Relaxed surfaces of Ca5Sb3K (P4/nmm)

Miller indices refer to the conventional cell with roughly a = 4.8 Å, c = 26.2 Å. A slab's termination, or an adsorbate's site, needn't be the most stable one. Unless it was free, the lattice is the bulk crystal's, which may come from another functional.

A (201) slab (50 Ca, 10 K and 30 Sb atoms, net moment 2.8 μB), relaxed in r2SCAN+rVV10 with the first 34 atoms held:
90
Lattice="4.8492 0 0 0 51.0301 0 0 0 27.6281" pbc="T T F"
Sb 1.212 39.709 11.581
Ca 1.212 16.426 11.795
Ca 3.637 41.942 11.795
Sb 1.212 44.143 12.005
Ca 3.637 19.348 12.074
K 1.212 47.415 12.317
Sb 3.637 23.001 12.422
Ca 1.212 24.939 12.607
Ca 3.637 50.454 12.607
Sb 1.212 1.362 12.792
K 3.637 27.978 12.897
Ca 1.212 5.015 13.141
Sb 3.637 31.25 13.21
Ca 3.637 7.937 13.42
Ca 1.212 33.452 13.42
Sb 3.637 35.685 13.633
Ca 1.212 10.839 13.697
Ca 3.637 38.809 13.931
Sb 1.212 13.963 13.995
Ca 3.637 16.196 14.208
Ca 1.212 41.711 14.208
Sb 1.212 18.398 14.418
Ca 3.637 44.633 14.487
K 1.212 21.67 14.731
Sb 3.637 48.286 14.836
Ca 3.637 24.709 15.021
Ca 1.212 50.224 15.021
Sb 1.212 26.646 15.206
K 3.637 2.233 15.311
Sb 3.637 5.504 15.623
Ca 1.212 30.299 15.555
Ca 1.212 7.706 15.833
Ca 3.637 33.221 15.833
Sb 3.637 9.939 16.047
Ca 3.637 0.189 7.327
Sb 1.212 1.914 7.888
K 3.637 28.475 7.859
Ca 1.212 33.881 8.281
Ca 3.637 8.176 8.373
Ca 1.212 4.99 8.657
Sb 3.637 31.699 8.66
Ca 3.637 16.702 9.095
Sb 3.637 36.046 9.084
Ca 1.212 42.409 9.199
Ca 1.212 11.404 9.352
Sb 1.212 14.408 9.466
Ca 3.637 39.022 9.55
K 1.212 21.996 9.753
Sb 3.637 48.806 9.845
Sb 1.212 18.74 9.904
Ca 3.637 25.248 9.932
Ca 3.637 45.467 10.006
Ca 1.212 50.654 9.968
Sb 1.212 27.081 10.229
K 3.637 2.52 10.493
Ca 1.212 30.633 10.572
Sb 3.637 5.895 10.82
Ca 1.212 8.088 10.966
Ca 3.637 33.622 10.993
Sb 3.637 10.314 11.208
Ca 1.212 36.483 11.253
Ca 3.637 13.577 11.514
Ca 1.212 36.071 16.114
Ca 3.637 13.165 16.375
Sb 1.212 39.333 16.421
Ca 1.212 16.025 16.635
Ca 3.637 41.56 16.662
Sb 1.212 43.753 16.809
Ca 3.637 19.015 17.056
K 1.212 47.128 17.135
Sb 3.637 22.567 17.399
Ca 1.212 4.18 17.622
Ca 1.212 24.4 17.696
Sb 3.637 30.908 17.724
Ca 3.637 50.023 17.66
Sb 1.212 0.842 17.784
K 3.637 27.651 17.875
Ca 1.212 10.626 18.078
Sb 3.637 35.24 18.162
Ca 3.637 38.243 18.276
Ca 3.637 7.238 18.429
Sb 1.212 13.601 18.544
Ca 1.212 32.946 18.533
Sb 1.212 17.948 18.968
Ca 3.637 44.658 18.971
Ca 3.637 15.767 19.347
Ca 1.212 41.472 19.255
Sb 3.637 47.733 19.74
K 1.212 21.173 19.77
Ca 1.212 49.459 20.301
